Relaxed structures: amorphous Co48Fe26P17B9

A learned potential made each cell by melting and quenching, and DFT then relaxed it at 0 K.

A cell of the glass, with its volume free (9 B, 48 Co, 26 Fe and 17 P atoms), relaxed in r2SCAN:
100
Lattice="10.2371 0 0 0 10.2371 0 0 0 10.2371" pbc="T T T"
Co 5.562 1.584 0.007
Co 7.569 0.028 0.314
Co 1.824 6.762 0.274
Co 0.14 4.815 0.387
B 2.133 4.561 0.505
Co 5.819 5.494 0.515
P 3.996 7.33 0.544
Fe 7.183 7.85 0.504
Fe 9.338 2.633 0.589
B 3.834 0.718 0.73
Fe 1.658 0.963 0.735
Co 3.448 2.861 0.686
Co 5.205 9.329 0.945
Co 0.643 9.114 1.067
B 8.765 8.846 1.441
B 7.363 6.152 1.547
Co 9.505 6.837 1.462
Co 7.298 1.865 1.701
Co 5.586 3.421 1.65
Co 7.901 4.306 1.861
Fe 3.751 5.233 1.914
Fe 9.356 0.595 2.027
Co 1.339 3.091 1.957
Fe 5.489 7.247 2.221
Fe 2.96 9.45 2.27
Co 1.421 5.559 2.376
Co 4.971 1.094 2.524
P 1.296 7.664 2.481
P 9.89 4.411 2.628
Co 7.214 9.514 2.653
P 2.845 1.579 2.755
Co 7.788 7.125 3.175
P 5.093 9.235 3.209
Fe 6.153 5.201 3.303
Co 9.631 8.718 3.263
Co 1.059 0.456 3.414
Co 3.955 3.391 3.404
B 7.717 1.048 3.507
Co 9.074 2.592 3.515
Co 3.268 7.007 3.519
Fe 6.49 2.827 3.807
B 2.596 5.017 3.849
Fe 10.073 6.427 4.246
Co 0.834 4.112 4.444
Co 1.583 8.477 4.416
Fe 5.524 7.623 4.676
Fe 3.533 9.994 4.717
Fe 6.255 0.29 4.785
Co 9.01 0.459 4.938
Co 2.361 2.048 4.877
Fe 4.425 5.338 4.867
P 7.705 6.018 5.082
Fe 7.749 8.519 5.126
P 0.188 2.136 5.196
B 2.876 3.906 5.242
P 10.013 8.668 5.466
Fe 4.695 2.6 5.598
P 3.141 7.804 5.714
Co 2.221 5.792 5.791
Co 1.141 0.165 5.932
Co 8.968 4.179 5.91
Co 7.258 2.29 6.024
Fe 6.294 4.542 5.979
Co 9.205 6.914 6.514
P 5.533 8.754 6.609
P 7.713 0.304 6.697
P 3.138 0.99 6.67
P 0.386 5.287 6.775
Co 6.712 7.011 6.809
Co 4.346 6.566 7.049
Co 1.304 7.932 6.983
Fe 5.403 0.702 7.138
Co 3.794 4.334 7.135
Co 9.682 1.758 7.247
Fe 1.788 2.85 7.173
Co 3.564 9.175 7.438
Fe 9.604 9.507 7.582
P 7.619 3.74 7.67
Co 5.502 2.87 8.005
Co 1.473 0.329 8.302
Co 7.078 9.207 8.276
Fe 5.995 5.256 8.382
Fe 9.651 3.84 8.507
Co 1.748 4.972 8.546
P 7.992 7.171 8.464
Fe 7.678 1.53 8.724
Fe 10.205 6.531 8.807
Co 3.509 1.428 8.87
B 3.272 3.45 8.932
Fe 5.347 7.602 9.007
P 1.128 8.498 9.109
P 5.084 9.929 9.117
Co 1.291 2.726 9.51
Fe 3.778 5.379 9.582
Co 9.843 0.715 9.66
Co 9.169 8.59 9.711
B 5.045 3.642 9.847
Co 7.146 3.473 9.921
Co 8.209 5.603 9.939
Co 2.989 9.245 10.025

A cell of the glass, with its volume free (9 B, 48 Co, 26 Fe and 17 P atoms), relaxed in r2SCAN:
100
Lattice="10.2142 0 0 0 10.2142 0 0 0 10.2142" pbc="T T T"
Co 7.425 3.678 0.029
Co 3.509 7.62 0.146
P 4.814 9.451 0.095
P 6.102 1.971 0.153
Fe 9.928 2.034 0.33
B 3.5 5.648 0.267
Fe 0.319 4.362 0.497
P 6.347 5.51 0.626
P 2.046 3.044 0.688
Co 6.805 9.956 0.706
Co 4.799 3.941 0.762
Co 8.571 5.783 1.013
Fe 9.233 9.811 1.041
Fe 1.599 0.752 1.084
Co 1.29 8.393 1.116
P 7.762 7.996 1.165
B 0.371 6.416 1.446
Co 7.754 1.797 1.688
Co 3.486 9.675 1.729
P 8.9 3.613 1.789
Co 2.452 4.905 1.961
Co 4.745 6.163 2.017
Co 5.315 1.217 2.121
P 3.01 7.571 2.324
Fe 3.133 2.25 2.431
Co 5.811 8.665 2.422
Fe 9.426 7.89 2.64
P 10.057 0.896 2.672
Fe 6.756 4.026 2.723
Fe 0.885 3.071 2.968
P 4.261 4.153 2.983
Co 7.245 6.442 3.059
Fe 9.49 5.24 3.171
Co 1.229 6.783 3.209
Co 8.088 10.065 3.165
Co 1.704 10.097 3.313
P 3.836 0.504 3.692
P 6.809 1.722 3.724
Fe 8.921 2.436 3.875
B 1.271 4.975 3.897
P 5.443 7.225 4.044
Co 3.378 6.065 4.229
Co 3.731 8.595 4.15
Co 4.843 2.504 4.358
B 9.249 9.037 4.447
Co 5.775 10.158 4.449
Fe 5.485 5.007 4.637
Co 7.33 8.316 4.662
Co 0.975 8.548 4.826
Fe 2.562 3.74 4.925
P 7.8 5.365 4.977
Fe 9.486 6.893 5.022
Fe 0.158 0.673 5.059
Co 2.562 1.395 5.168
Co 10.046 4.074 5.232
Fe 7.941 0.527 5.495
Fe 7.171 3.245 5.483
Co 1.403 6.025 5.686
P 2.84 7.657 5.949
B 9.109 2.3 6.111
B 5.136 3.524 6.186
Co 4.972 7.231 6.176
Fe 5.51 1.424 6.384
Co 9.146 8.896 6.43
Co 3.905 9.831 6.447
Co 0.886 2.512 6.501
Co 7.683 7.127 6.712
Fe 3.733 5.047 6.761
Co 6.427 9.308 6.813
Co 6.281 5.191 6.895
Co 8.868 5.095 6.967
Fe 3.37 2.632 7.175
Fe 1.404 8.909 7.177
P 2.011 0.756 7.254
Co 7.525 1.705 7.448
Fe 9.709 0.702 7.575
Fe 1.26 4.55 7.587
Co 0.192 6.886 7.702
Co 2.72 6.822 8.018
B 6.215 7.276 8.015
P 7.461 3.824 8.083
Fe 4.581 8.459 8.247
B 9.886 8.698 8.26
Co 9.503 3.069 8.394
Co 5.362 3.222 8.364
Co 5.538 0.576 8.673
Fe 7.784 8.909 8.764
Co 1.566 2.094 8.944
Co 4.843 5.84 8.865
Co 7.499 6.006 8.972
Co 3.024 4.193 9.118
P 9.628 5.453 9.079
B 1.36 8.112 9.194
Fe 2.789 9.846 9.232
Co 8.158 0.996 9.487
Co 0.424 9.997 9.494
Co 1.52 6.221 9.952
Co 9.586 7.63 9.999
Fe 3.798 1.739 10.054
Co 6.008 7.604 10.171

A cell of the glass, with its volume free (9 B, 48 Co, 26 Fe and 17 P atoms), relaxed in r2SCAN:
100
Lattice="10.2181 0 0 0 10.2181 0 0 0 10.2181" pbc="T T T"
Co 1.807 7.211 0.039
Co 0.166 9.114 0.026
Co 3.252 2.582 0.245
Co 8.106 7.056 0.238
Fe 2.099 4.695 0.316
P 8.208 9.166 0.309
Co 7.285 4.517 0.559
P 4.426 4.649 0.586
Co 9.977 3.786 0.693
P 8.329 2.395 0.846
Fe 6.437 0.446 0.951
Fe 0.479 1.181 0.985
Fe 5.789 6.776 0.973
P 4.022 0.565 1.11
Fe 5.548 2.696 1.055
P 9.36 5.73 1.502
Fe 2.209 8.942 1.736
Co 3.494 6.445 1.781
Co 0.227 7.647 1.942
Co 8.732 0.227 1.958
Co 4.783 8.955 1.973
P 1.255 3.236 2.149
Co 7.112 8.497 2.222
Co 2.418 1.344 2.361
Co 3.346 3.801 2.538
Co 5.565 4.919 2.507
Co 1.262 5.507 2.466
Fe 7.271 2.17 2.794
Co 7.629 6.032 2.795
B 6.746 0.173 2.966
Co 4.959 1.01 3.017
Fe 9.167 4.132 3.167
Co 10.025 1.913 3.294
P 9.057 8.51 3.292
Co 5.551 7.136 3.408
P 3.59 7.812 3.525
Co 0.595 9.765 3.501
P 5.248 3.075 3.618
Co 3.166 9.859 3.997
Fe 9.91 6.377 4.129
Co 1.628 7.63 4.265
Fe 8.222 0.123 4.422
Co 1.364 3.852 4.401
Co 3.45 5.66 4.416
P 1.599 1.242 4.461
Co 7.049 4.004 4.479
Co 5.836 9.385 4.502
Fe 3.519 2.182 4.703
Co 7.635 7.744 4.653
P 8.395 2.353 4.783
B 7.956 5.717 4.834
Co 5.95 6.006 5.229
Co 6.236 1.612 5.285
Fe 9.318 4.281 5.619
P 4.258 0.272 5.748
Fe 10.067 1.334 5.796
Co 5.061 3.844 5.814
Co 4.089 8.083 5.774
P 2.902 3.914 5.993
B 0.694 7.548 6.04
Co 9.499 9.065 6.005
B 7.378 9.267 6.032
Fe 1.659 9.425 5.96
Fe 1.484 5.706 6.156
Fe 9.031 6.651 6.376
Fe 2.024 1.691 6.803
Fe 7.228 4.939 6.938
Co 8.013 0.949 7.026
Fe 4.4 5.763 6.975
Co 6.675 7.478 6.966
Co 0.653 3.542 7.058
Co 5.78 9.743 7.124
Co 4.421 1.935 7.197
P 6.554 2.834 7.174
Fe 2.492 7.421 7.637
Co 3.266 9.851 7.722
B 9.852 1.808 7.772
P 4.752 7.868 8.028
Co 0.581 10.217 7.985
Fe 0.262 7.641 8.093
Fe 2.789 3.963 8.236
Fe 8.425 8.88 8.151
P 8.364 6.29 8.428
Fe 8.899 3.656 8.495
B 3.065 1.714 8.634
Co 5.208 3.926 8.745
B 1.68 5.8 8.663
P 6.869 0.334 8.793
B 0.718 4.294 8.995
Co 6.222 6.053 8.978
B 1.805 8.873 8.992
Fe 1.077 2.319 9.165
Co 4.789 0.806 9.333
Co 6.953 2.357 9.316
Co 3.775 6.107 9.328
Co 8.99 0.918 9.468
Co 6.217 8.605 9.582
Co 10.102 5.887 9.68
Co 2.307 0.328 9.97
Fe 3.768 8.528 10.01

A cell of the glass, with its volume free (9 B, 48 Co, 26 Fe and 17 P atoms), relaxed in r2SCAN:
100
Lattice="10.23 0 0 0 10.23 0 0 0 10.23" pbc="T T T"
P 6.597 6.15 0.122
Co 9.677 2.51 0.227
Co 8.567 6.927 0.199
Fe 0.627 8.192 0.368
Fe 8.049 4.441 0.513
Co 4.719 9.116 0.533
Fe 3.684 2.574 0.659
Fe 7.67 1.1 0.76
Fe 1.615 3.785 0.771
B 4.09 4.773 0.753
Co 8.574 9.222 0.896
Co 0.155 5.84 0.97
P 6.292 2.842 1.1
Fe 2.485 6.158 1.077
B 6.548 9.539 1.299
Co 1.438 1.37 1.451
P 3.261 0.159 1.621
Co 5.369 0.885 1.733
P 9.793 3.987 1.935
Co 5.983 4.97 1.913
Co 6.822 7.584 1.905
B 9.306 7.616 1.851
P 9.665 0.615 2.012
Co 2.807 8.327 2.153
B 2.122 2.973 2.542
Co 8.337 2.502 2.617
Co 3.702 4.153 2.591
Fe 8.499 5.852 2.697
Co 4.318 6.516 2.705
Co 0.763 7.293 2.774
Co 7.334 0.218 3.099
Fe 1.337 5.006 3.066
Fe 5.092 8.715 3.146
Co 3.347 1.58 3.208
Fe 5.686 2.798 3.317
Co 9.2 8.969 3.336
Fe 1.452 9.89 3.385
Fe 0.498 2.157 3.639
P 6.293 6.272 3.722
P 5.277 0.62 3.922
Co 9.621 4.163 4.23
Co 7.262 4.352 4.25
P 3.314 5.459 4.461
Co 2.496 7.454 4.544
Fe 7.239 8.146 4.496
Co 2.534 3.354 4.579
P 0.525 8.338 4.729
Co 3.463 9.722 4.75
Co 9.397 6.514 4.833
Fe 8.474 2.247 5.175
P 7.803 0.022 5.316
Co 4.911 7.326 5.324
Co 0.01 0.538 5.401
P 2.13 1.264 5.361
Fe 4.345 1.902 5.493
Co 1.246 5.198 5.475
P 6.276 2.893 5.557
Co 4.886 4.53 5.688
Co 5.638 9.689 5.801
Co 7.153 6.059 5.897
Co 0.53 2.965 6.015
Co 9.126 8.676 6.058
P 2.917 8.405 6.529
Co 9.362 4.802 6.645
Co 3.209 6.125 6.678
Co 0.825 7.197 6.731
Co 2.744 3.447 6.92
B 8.9 6.856 6.908
Co 6.734 1.347 6.999
Fe 6.912 7.988 7.112
Co 7.109 3.954 7.22
Fe 3.678 0.554 7.335
P 9.976 10.057 7.535
Co 9.16 1.98 7.635
B 1.613 5.191 7.563
Fe 1.399 1.37 7.666
Fe 4.923 3.052 7.783
Fe 5.296 5.879 7.788
P 5.8 9.849 8.013
Co 4.351 8.196 8.161
Co 1.612 9.041 8.315
Co 7.716 5.976 8.377
Fe 0.803 3.612 8.531
Fe 9.208 8.246 8.597
P 8.858 3.932 8.742
Fe 10.089 6.026 8.694
Co 2.244 6.752 8.735
Co 7.969 0.107 8.797
B 2.991 2.404 8.75
Co 3.254 4.502 9.083
Co 7.241 2.461 9.151
Fe 5.139 1.193 9.45
Fe 6.688 8.349 9.572
Fe 2.777 0.405 9.665
Co 5.637 4.256 9.74
B 1.437 5.251 9.662
Co 0.044 0.301 9.767
B 1.433 2.028 9.759
Co 4.531 6.577 10.11
P 2.92 8.225 10.091
